Relaxed structures from a DFT study of these cases:
- Au (Fm-3m)
- pseudomorphic Au on Ir(110)

They can include metastable forms and reference structures, such as a clean host or a free molecule. Learned potentials proposed many of the starting structures, and made any amorphous part.

Whole layers (AuIr11), relaxed in r2SCAN+rVV10 with the first 3 atoms held:
12
Lattice="2.7111 0 0 0 3.834 0 0 0 35.6" pbc="T T F"
Ir 0 0 2
Ir 1.355 1.917 3.355
Ir 0 0 4.711
Ir 1.355 1.917 6.076
Ir 0 0 7.395
Ir 1.355 1.917 8.777
Ir 0 0 10.121
Ir 1.355 1.917 11.466
Ir 0 0 12.826
Ir 1.355 1.917 14.172
Ir 0 0 15.497
Au 1.355 1.917 17.035

Whole layers (AuIr11), relaxed in PBEsol with the first 3 atoms held:
12
Lattice="2.7085 0 0 0 3.8304 0 0 0 35.5665" pbc="T T F"
Ir 0 0 1.998
Ir 1.354 1.915 3.352
Ir 0 0 4.707
Ir 1.354 1.915 6.066
Ir 0 0 7.387
Ir 1.354 1.915 8.766
Ir 0 0 10.109
Ir 1.354 1.915 11.455
Ir 0 0 12.812
Ir 1.354 1.915 14.153
Ir 0 0 15.48
Au 1.354 1.915 16.992

Whole layers (AuIr11), relaxed in rev-vdW-DF2 with the first 3 atoms held:
12
Lattice="2.7288 0 0 0 3.8591 0 0 0 35.8332" pbc="T T F"
Ir 0 0 2.013
Ir 1.364 1.93 3.377
Ir 0 0 4.742
Ir 1.364 1.93 6.114
Ir 0 0 7.443
Ir 1.364 1.93 8.833
Ir 0 0 10.185
Ir 1.364 1.93 11.54
Ir 0 0 12.907
Ir 1.364 1.93 14.263
Ir 0 0 15.594
Au 1.364 1.93 17.148

Whole layers (AuIr11), relaxed in RPBE with the first 3 atoms held:
12
Lattice="2.7481 0 0 0 3.8864 0 0 0 36.0866" pbc="T T F"
Ir 0 0 2.027
Ir 1.374 1.943 3.401
Ir 0 0 4.775
Ir 1.374 1.943 6.159
Ir 0 0 7.494
Ir 1.374 1.943 8.896
Ir 0 0 10.257
Ir 1.374 1.943 11.62
Ir 0 0 12.997
Ir 1.374 1.943 14.366
Ir 0 0 15.7
Au 1.374 1.943 17.293

Whole layers (Au2Ir11), relaxed in PBEsol with the first 3 atoms held:
13
Lattice="2.7085 0 0 0 3.8304 0 0 0 35.5665" pbc="T T F"
Ir 0 0 1.998
Ir 1.354 1.915 3.352
Ir 0 0 4.707
Ir 1.354 1.915 6.07
Ir 0 0 7.385
Ir 1.355 1.915 8.763
Ir 0 0 10.118
Ir 1.355 1.915 11.448
Ir 0 0 12.819
Ir 1.355 1.915 14.165
Ir 0.001 0 15.456
Au 1.356 1.915 17.053
Au 0.002 0 18.555

Whole layers (Au2Ir11), relaxed in rev-vdW-DF2 with the first 3 atoms held:
13
Lattice="2.7288 0 0 0 3.8591 0 0 0 35.8332" pbc="T T F"
Ir 0 0 2.013
Ir 1.364 1.93 3.377
Ir 0 0 4.742
Ir 1.364 1.93 6.117
Ir 2.728 0 7.441
Ir 1.363 1.93 8.829
Ir 2.727 0 10.194
Ir 1.362 1.93 11.534
Ir 2.726 0 12.915
Ir 1.361 1.93 14.272
Ir 2.726 0 15.572
Au 1.361 1.93 17.198
Au 2.725 0 18.755

Whole layers (Au2Ir11), relaxed in RPBE with the first 3 atoms held:
13
Lattice="2.7481 0 0 0 3.8864 0 0 0 36.0866" pbc="T T F"
Ir 0 0 2.027
Ir 1.374 1.943 3.401
Ir 0 0 4.775
Ir 1.374 1.943 6.162
Ir 2.748 0 7.492
Ir 1.373 1.943 8.891
Ir 2.748 0 10.267
Ir 1.374 1.943 11.614
Ir 2.748 0 13.006
Ir 1.374 1.943 14.374
Ir 0 0 15.677
Au 1.374 1.943 17.344
Au 2.748 0 18.956

Whole layers (Au2Ir11), relaxed in r2SCAN+rVV10 with the first 3 atoms held:
13
Lattice="2.7111 0 0 0 3.834 0 0 0 35.6" pbc="T T F"
Ir 0 0 2
Ir 1.355 1.917 3.355
Ir 0 0 4.711
Ir 1.355 1.917 6.079
Ir 0 0 7.396
Ir 1.355 1.917 8.772
Ir 0 0 10.132
Ir 1.355 1.917 11.463
Ir 0 0 12.828
Ir 1.355 1.917 14.184
Ir 0 0 15.475
Au 1.355 1.917 17.067
Au 1.355 0 18.968

Whole layers (Au2Ir11), relaxed in r2SCAN+rVV10 with the first 3 atoms held:
13
Lattice="2.7111 0 0 0 3.834 0 0 0 35.6" pbc="T T F"
Ir 0 0 2
Ir 1.355 1.917 3.355
Ir 0 0 4.711
Ir 1.355 1.917 6.079
Ir 0 0 7.393
Ir 1.355 1.917 8.775
Ir 0 0 10.123
Ir 1.355 1.917 11.466
Ir 0 0 12.829
Ir 1.355 1.917 14.199
Ir 0 0 15.455
Au 0 1.917 17.351
Au 1.355 0 18.898

Whole layers (Au2Ir11), relaxed in r2SCAN+rVV10 with the first 3 atoms held:
13
Lattice="2.7111 0 0 0 3.834 0 0 0 35.6" pbc="T T F"
Ir 0 0 2
Ir 1.355 1.917 3.355
Ir 0 0 4.711
Ir 1.355 1.917 6.08
Ir 0 0 7.395
Ir 1.355 1.917 8.777
Ir 0 0 10.125
Ir 1.355 1.917 11.469
Ir 0 0 12.828
Ir 1.355 1.917 14.205
Ir 0 0 15.46
Au 0 1.917 17.325
Au 0 0 19.215

Whole layers (Au2Ir11), relaxed in r2SCAN+rVV10 with the first 3 atoms held:
13
Lattice="2.7111 0 0 0 3.834 0 0 0 35.6" pbc="T T F"
Ir 0 0 2
Ir 1.355 1.917 3.355
Ir 0 0 4.711
Ir 1.356 1.917 6.08
Ir 2.71 0 7.392
Ir 1.355 1.917 8.773
Ir 2.71 0 10.13
Ir 1.354 1.917 11.459
Ir 2.71 0 12.834
Ir 1.354 1.917 14.181
Ir 2.71 0 15.472
Au 1.355 1.917 17.089
Au 0 0 18.623

Whole layers (Au3Ir11), relaxed in PBEsol with the first 3 atoms held:
14
Lattice="2.7085 0 0 0 3.8304 0 0 0 35.5665" pbc="T T F"
Ir 0 0 1.998
Ir 1.354 1.915 3.352
Ir 0 0 4.707
Ir 1.354 1.915 6.065
Ir 0 0 7.385
Ir 1.355 1.915 8.763
Ir 0.001 0 10.11
Ir 1.355 1.915 11.448
Ir 0.001 0 12.815
Ir 1.355 1.915 14.156
Ir 0.001 0 15.464
Au 1.354 1.915 17.024
Au 2.708 0 18.661
Au 1.354 1.915 20.192

Whole layers (Au3Ir11), relaxed in rev-vdW-DF2 with the first 3 atoms held:
14
Lattice="2.7288 0 0 0 3.8591 0 0 0 35.8332" pbc="T T F"
Ir 0 0 2.013
Ir 1.364 1.93 3.377
Ir 0 0 4.742
Ir 1.365 1.93 6.114
Ir 0.001 0 7.441
Ir 1.366 1.93 8.831
Ir 0.002 0 10.188
Ir 1.366 1.93 11.535
Ir 0.002 0 12.913
Ir 1.367 1.93 14.266
Ir 0.003 0 15.582
Au 1.367 1.93 17.172
Au 0.004 0 18.843
Au 1.369 1.93 20.43

Whole layers (Au3Ir11), relaxed in RPBE with the first 3 atoms held:
14
Lattice="2.7481 0 0 0 3.8864 0 0 0 36.0866" pbc="T T F"
Ir 0 0 2.027
Ir 1.374 1.943 3.401
Ir 0 0 4.775
Ir 1.374 1.943 6.159
Ir 2.747 0 7.491
Ir 1.373 1.943 8.893
Ir 2.747 0 10.26
Ir 1.373 1.943 11.614
Ir 2.747 0 13.002
Ir 1.372 1.943 14.367
Ir 2.746 0 15.684
Au 1.372 1.943 17.315
Au 2.745 0 19.05
Au 1.371 1.943 20.691

Whole layers (Au3Ir11), relaxed in r2SCAN+rVV10 with the first 3 atoms held:
14
Lattice="2.7111 0 0 0 3.834 0 0 0 35.6" pbc="T T F"
Ir 0 0 2
Ir 1.355 1.917 3.355
Ir 0 0 4.711
Ir 1.355 1.917 6.078
Ir 0 0 7.391
Ir 1.355 1.917 8.776
Ir 0 0 10.129
Ir 1.355 1.917 11.459
Ir 0 0 12.832
Ir 1.355 1.917 14.181
Ir 0 0 15.476
Au 1.355 1.917 17.057
Au 1.355 0 18.963
Au 1.355 1.917 20.847

Whole layers (Au3Ir11), relaxed in r2SCAN+rVV10 with the first 3 atoms held:
14
Lattice="2.7111 0 0 0 3.834 0 0 0 35.6" pbc="T T F"
Ir 0 0 2
Ir 1.355 1.917 3.355
Ir 0 0 4.711
Ir 1.355 1.917 6.076
Ir 0 0 7.392
Ir 1.355 1.917 8.775
Ir 0 0 10.124
Ir 1.355 1.917 11.46
Ir 0 0 12.831
Ir 1.355 1.917 14.174
Ir 0 0 15.482
Au 1.355 1.917 17.061
Au 2.711 0 18.72
Au 1.355 1.917 20.286

Whole layers (Au3Ir11), relaxed in r2SCAN+rVV10 with the first 3 atoms held:
14
Lattice="2.7111 0 0 0 3.834 0 0 0 35.6" pbc="T T F"
Ir 0 0 2
Ir 1.355 1.917 3.355
Ir 0 0 4.711
Ir 1.355 1.917 6.08
Ir 0 0 7.388
Ir 1.355 1.917 8.777
Ir 0 0 10.123
Ir 1.355 1.917 11.459
Ir 0 0 12.827
Ir 1.355 1.917 14.207
Ir 0 0 15.454
Au 0 1.917 17.338
Au 1.355 0 18.95
Au 1.355 1.917 20.868

Whole layers (Au3Ir11), relaxed in r2SCAN+rVV10 with the first 3 atoms held:
14
Lattice="2.7111 0 0 0 3.834 0 0 0 35.6" pbc="T T F"
Ir 0 0 2
Ir 1.355 1.917 3.355
Ir 0 0 4.711
Ir 1.355 1.917 6.08
Ir 0 0 7.389
Ir 1.355 1.917 8.777
Ir 0 0 10.12
Ir 1.355 1.917 11.46
Ir 0 0 12.824
Ir 1.355 1.917 14.208
Ir 0 0 15.451
Au 0 1.917 17.312
Au 0 0 19.231
Au 1.355 1.917 20.778

Whole layers (Au3Ir11), relaxed in r2SCAN+rVV10 with the first 3 atoms held:
14
Lattice="2.7111 0 0 0 3.834 0 0 0 35.6" pbc="T T F"
Ir 0 0 2
Ir 1.355 1.917 3.355
Ir 0 0 4.711
Ir 1.355 1.917 6.08
Ir 0 0 7.39
Ir 1.355 1.917 8.777
Ir 0 0 10.122
Ir 1.355 1.917 11.463
Ir 0 0 12.827
Ir 1.355 1.917 14.208
Ir 0 0 15.454
Au 0 1.917 17.308
Au 0 0 19.19
Au 0 1.917 21.091

Whole layers (AuIr11, net moment 0.9 μB), relaxed in r2SCAN+rVV10 with the first 3 atoms held:
12
Lattice="2.7111 0 0 0 3.834 0 0 0 35.6" pbc="T T F"
Ir 0 0 2
Ir 1.355 1.917 3.355
Ir 0 0 4.711
Ir 1.355 1.917 6.067
Ir 0 0 7.407
Ir 1.355 1.917 8.757
Ir 0 0 10.113
Ir 1.355 1.917 11.492
Ir 0 0 12.816
Ir 1.355 1.917 14.165
Au 0 0 15.671
Ir 1.355 1.917 16.918

Whole layers (AuIr11), relaxed in PBEsol with the first 3 atoms held:
12
Lattice="2.7085 0 0 0 3.8304 0 0 0 35.5665" pbc="T T F"
Ir 0 0 1.998
Ir 1.354 1.915 3.352
Ir 0 0 4.707
Ir 1.354 1.915 6.058
Ir 0 0 7.398
Ir 1.354 1.915 8.75
Ir 0 0 10.102
Ir 1.354 1.915 11.478
Ir 0 0 12.804
Ir 1.354 1.915 14.148
Au 0 0 15.652
Ir 1.354 1.915 16.896

Whole layers (AuIr11), relaxed in rev-vdW-DF2 with the first 3 atoms held:
12
Lattice="2.7288 0 0 0 3.8591 0 0 0 35.8332" pbc="T T F"
Ir 0 0 2.013
Ir 1.364 1.93 3.377
Ir 0 0 4.742
Ir 1.364 1.93 6.106
Ir 0 0 7.454
Ir 1.364 1.93 8.817
Ir 0 0 10.176
Ir 1.364 1.93 11.564
Ir 0 0 12.9
Ir 1.364 1.93 14.252
Au 0 0 15.777
Ir 1.364 1.93 17.043

Whole layers (AuIr11), relaxed in RPBE with the first 3 atoms held:
12
Lattice="2.7481 0 0 0 3.8864 0 0 0 36.0866" pbc="T T F"
Ir 0 0 2.027
Ir 1.374 1.943 3.401
Ir 0 0 4.775
Ir 1.374 1.943 6.15
Ir 0 0 7.506
Ir 1.374 1.943 8.879
Ir 0 0 10.248
Ir 1.374 1.943 11.647
Ir 0 0 12.99
Ir 1.374 1.943 14.351
Au 0 0 15.899
Ir 1.374 1.943 17.172
